Relaxed surfaces of Au4Ti (I4/m)

Miller indices refer to the conventional cell with roughly a = 6.5 Å, c = 4.0 Å. A slab's termination, or an adsorbate's site, needn't be the most stable one. Unless it was free, the lattice is the bulk crystal's, which may come from another functional.

A (121) slab (40 Au and 10 Ti atoms), relaxed in r2SCAN:
50
Lattice="7.6452 0 0 3.4419 9.4332 0 0 0 24.2038" pbc="T T F"
Au 4.982 1.041 7.305
Au 2.176 1.937 7.268
Au 4.428 3.817 7.31
Au 6.703 5.757 7.305
Au 3.897 6.654 7.268
Au 6.148 8.533 7.31
Au 7.174 2.854 7.364
Au 8.895 7.571 7.364
Ti 7.663 0.068 7.544
Ti 9.384 4.784 7.544
Ti 5.531 2.478 9.627
Ti 7.252 7.195 9.627
Au 2.856 3.454 9.738
Au 7.712 4.394 9.734
Au 4.577 8.171 9.738
Au 9.433 9.11 9.734
Au 3.326 0.576 9.763
Au 0.566 1.528 9.793
Au 5.047 5.293 9.763
Au 2.287 6.245 9.793
Au 3.917 2.129 12.026
Au 5.638 6.846 12.026
Ti 1.721 0.224 12.102
Au 6.687 1.211 12.127
Au 6.121 3.953 12.077
Ti 3.442 4.94 12.102
Au 8.408 5.928 12.127
Au 7.842 8.67 12.077
Au 1.246 3.035 12.178
Au 2.967 7.751 12.178
Au 4.597 3.636 14.411
Au 1.837 4.588 14.441
Au 6.318 8.352 14.411
Au 3.558 9.304 14.441
Au 5.096 0.77 14.469
Au 2.306 1.71 14.466
Au 6.817 5.487 14.469
Au 4.027 6.426 14.466
Ti 7.277 2.686 14.577
Ti 8.998 7.403 14.577
Ti 3.424 0.38 16.66
Ti 5.145 5.096 16.66
Au 5.634 2.31 16.84
Au 7.355 7.027 16.84
Au 0.735 1.347 16.894
Au 2.986 3.227 16.936
Au 7.826 4.123 16.899
Au 2.456 6.064 16.894
Au 4.707 7.944 16.936
Au 9.547 8.84 16.899

A (110) slab (24 Au and 6 Ti atoms), relaxed in r2SCAN:
30
Lattice="4.0085 0 0 0 9.2067 0 0 0 27.5832" pbc="T T F"
Au 2.004 0.717 7.438
Au 0 5.321 7.438
Au 0 2.689 8.254
Au 2.004 7.292 8.254
Ti 2.004 4.531 9.098
Ti 0 9.134 9.098
Au 2.004 1.831 10.098
Au 0 6.434 10.098
Au 0 3.719 11.002
Au 2.004 8.323 11.002
Au 0 0.856 11.939
Au 2.004 5.459 11.939
Au 2.004 2.78 12.941
Au 0 7.384 12.941
Ti 2.004 0 13.792
Ti 0 4.603 13.792
Au 0 1.823 14.642
Au 2.004 6.426 14.642
Au 2.004 3.747 15.644
Au 0 8.351 15.644
Au 2.004 0.884 16.581
Au 0 5.487 16.581
Au 0 2.773 17.485
Au 2.004 7.376 17.485
Ti 0 0.073 18.485
Ti 2.004 4.676 18.485
Au 2.004 1.914 19.329
Au 0 6.518 19.329
Au 0 3.886 20.145
Au 2.004 8.49 20.145

A (231) slab (56 Au and 14 Ti atoms), relaxed in r2SCAN:
70
Lattice="10.0415 0 0 -1.0204 10.2767 0 0 0 25.9077" pbc="T T F"
Au 1.369 0.634 7.429
Au 6.39 0.634 7.429
Au 3.989 1.955 7.801
Au 9.01 1.955 7.801
Ti 1.447 3.265 8.244
Ti 6.468 3.265 8.244
Au 4.01 4.714 8.204
Au 9.031 4.714 8.204
Au 1.497 6.085 8.528
Au 6.517 6.085 8.528
Au 3.938 7.549 8.814
Au 8.959 7.549 8.814
Au 1.487 8.884 9.194
Au 6.507 8.884 9.194
Ti 3.941 10.247 9.619
Ti 8.962 10.247 9.619
Au 2.429 1.31 10.066
Au 7.449 1.31 10.066
Au -0.061 2.738 10.442
Au 4.96 2.738 10.442
Au 2.394 4.206 10.647
Au 7.414 4.206 10.647
Au -0.073 5.61 10.947
Au 4.948 5.61 10.947
Ti 2.412 7.019 11.116
Ti 7.433 7.019 11.116
Au -0.151 8.365 11.513
Au 4.869 8.365 11.513
Au 2.367 9.708 11.96
Au 7.388 9.708 11.96
Au 0.753 0.867 12.402
Au 5.773 0.867 12.402
Au 3.32 2.291 12.749
Au 8.341 2.291 12.749
Ti 0.8 3.705 12.954
Ti 5.821 3.705 12.954
Au 3.301 5.119 13.158
Au 8.322 5.119 13.158
Au 0.847 6.543 13.506
Au 5.868 6.543 13.506
Au 3.234 7.978 13.948
Au 8.254 7.978 13.948
Au 0.731 9.322 14.395
Au 5.752 9.322 14.395
Ti 4.209 0.39 14.792
Ti 9.23 0.39 14.792
Au 1.673 1.8 14.961
Au 6.694 1.8 14.961
Au 4.227 3.204 15.26
Au 9.248 3.204 15.26
Au 1.661 4.671 15.466
Au 6.681 4.671 15.466
Au 4.192 6.1 15.842
Au 9.213 6.1 15.842
Ti 1.659 7.44 16.288
Ti 6.68 7.44 16.288
Au 4.114 8.802 16.714
Au 9.135 8.802 16.714
Au 1.662 10.138 17.094
Au 6.683 10.138 17.094
Au 0.103 1.325 17.38
Au 5.124 1.325 17.38
Au 2.611 2.696 17.704
Au 7.632 2.696 17.704
Ti 0.153 4.145 17.664
Ti 5.174 4.145 17.664
Au 2.632 5.454 18.106
Au 7.653 5.454 18.106
Au 0.231 6.776 18.479
Au 5.252 6.776 18.479

A (301) slab (48 Au and 12 Ti atoms), relaxed in r2SCAN:
60
Lattice="6.5101 0 0 0 13.6745 0 0 0 25.6999" pbc="T T F"
Au 3.736 2.381 7.486
Au 0.481 9.218 7.486
Au 1.84 4.481 7.822
Au 5.095 11.319 7.822
Au 1.198 1.784 8.327
Au 4.453 8.621 8.327
Ti 6.475 6.624 8.364
Ti 3.22 13.461 8.364
Au 5.73 3.954 8.573
Au 2.475 10.792 8.573
Au 3.907 5.962 9.136
Au 0.652 12.799 9.136
Au 5.244 1.214 9.555
Au 1.989 8.051 9.555
Ti 3.249 3.313 9.92
Ti 6.504 10.15 9.92
Au 1.342 5.411 10.41
Au 4.597 12.249 10.41
Au 2.547 0.665 10.795
Au 5.802 7.503 10.795
Au 0.682 2.696 11.177
Au 3.937 9.533 11.177
Au 5.154 4.759 11.49
Au 1.899 11.596 11.49
Ti 0.008 0.009 11.896
Ti 3.263 6.846 11.896
Au 4.619 2.089 12.2
Au 1.364 8.926 12.2
Au 2.601 4.167 12.612
Au 5.856 11.004 12.612
Au 0.654 6.195 13.088
Au 3.909 13.033 13.088
Au 1.891 1.436 13.5
Au 5.146 8.273 13.5
Ti 6.502 3.516 13.804
Ti 3.247 10.353 13.804
Au 4.611 5.603 14.21
Au 1.356 12.44 14.21
Au 5.828 0.829 14.523
Au 2.573 7.666 14.523
Au 3.963 2.86 14.905
Au 0.708 9.697 14.905
Au 1.913 4.951 15.29
Au 5.168 11.788 15.29
Ti 3.261 0.212 15.78
Ti 0.006 7.049 15.78
Au 1.266 2.311 16.145
Au 4.521 9.149 16.145
Au 5.858 4.4 16.564
Au 2.603 11.238 16.564
Au 4.035 6.408 17.127
Au 0.78 13.245 17.127
Ti 3.29 3.739 17.336
Ti 0.035 10.576 17.336
Au 5.312 1.741 17.373
Au 2.057 8.579 17.373
Au 1.415 5.881 17.878
Au 4.67 12.718 17.878
Au 2.774 1.144 18.214
Au 6.029 7.982 18.214
